Relaxed structures: In0.625Ga0.375As/In0.4375Al0.1875Ga0.375As on InP(001)

Each layer is strained to the substrate's lattice, and an alloy is one quasirandom cell.

A superlattice of the two layers (Al5As48Ga14In29), relaxed in r2SCAN:
96
Lattice="8.3226 0 0 0 8.3226 0 0 0 35.2897" pbc="T T T"
In 4.145 0.048 0.738
Ga 4.148 4.121 0.739
In 0.015 0.061 0.794
In 0.016 4.113 0.798
As 2.205 4.134 2.232
As 6.121 4.132 2.182
As 2.096 0.024 2.348
As 6.226 0.025 2.298
In 6.193 2.118 3.823
In 2.128 6.204 3.831
In 6.196 6.202 3.768
In 2.131 2.118 3.882
As 8.296 2.187 5.344
As 8.294 6.133 5.311
As 4.193 6.244 5.438
As 4.193 2.079 5.477
Ga 4.193 4.17 6.784
Ga 8.273 4.167 6.762
Ga 4.204 8.316 6.799
In 8.273 8.314 6.773
As 2.07 4.165 8.03
As 2.181 8.321 8.138
As 6.231 4.165 8.204
As 6.133 8.321 8.313
In 2.117 2.119 9.628
Ga 6.197 2.117 9.627
In 2.117 6.206 9.628
Ga 6.197 6.208 9.624
As 8.218 2.079 11.001
As 8.218 6.244 10.989
As 4.259 2.182 11.142
As 4.26 6.14 11.131
In 8.285 4.169 12.548
Ga 4.214 4.168 12.583
In 4.205 8.315 12.603
In 8.274 8.316 12.554
As 2.175 4.177 13.958
As 6.159 4.178 14.061
As 2.055 8.306 14.083
As 6.264 8.305 14.188
In 2.081 2.122 15.566
In 6.243 2.121 15.644
In 2.076 6.198 15.625
In 6.248 6.198 15.705
As 4.138 2.082 17.138
As 0.024 2.189 17.173
As 4.137 6.241 17.216
As 0.025 6.127 17.262
In 0.016 0.034 18.665
In 4.147 0.034 18.721
Ga 0.012 4.117 18.673
In 4.145 4.128 18.724
As 6.36 4.063 20.126
As 6.258 0.092 20.239
As 1.958 4.057 20.164
As 2.066 0.1 20.278
Al 6.281 2.113 21.608
In 6.289 6.204 21.634
Al 2.04 2.113 21.656
In 2.034 6.205 21.656
As 4.183 2.195 22.923
As 8.298 2.084 23.047
As 4.169 6.141 23.129
As 8.316 6.248 23.255
In 4.187 0.06 24.477
Ga 8.304 0.056 24.499
Ga 4.185 4.111 24.467
Ga 8.308 4.114 24.486
As 2.085 4.053 25.784
As 1.978 0.106 25.892
As 6.249 4.144 25.866
As 6.35 0.006 25.973
Al 2.048 2.114 27.262
Ga 6.284 2.109 27.264
In 2.049 6.206 27.275
Ga 6.289 6.202 27.283
As 4.164 2.083 28.513
As 0.003 2.185 28.653
As 4.266 6.246 28.658
As 8.231 6.14 28.796
In 4.188 0.059 30.144
In 4.184 4.11 30.141
In 8.3 0.052 30.19
Ga 8.297 4.106 30.175
As 6.33 4.041 31.636
As 1.992 4.061 31.582
As 2.105 0.099 31.703
As 6.221 0.113 31.758
Al 2.08 2.118 33.084
Al 6.243 2.116 33.14
In 2.08 6.204 33.085
In 6.242 6.202 33.113
As 0.017 2.09 34.437
As 4.145 2.196 34.478
As 0.011 6.247 34.629
As 4.15 6.138 34.657
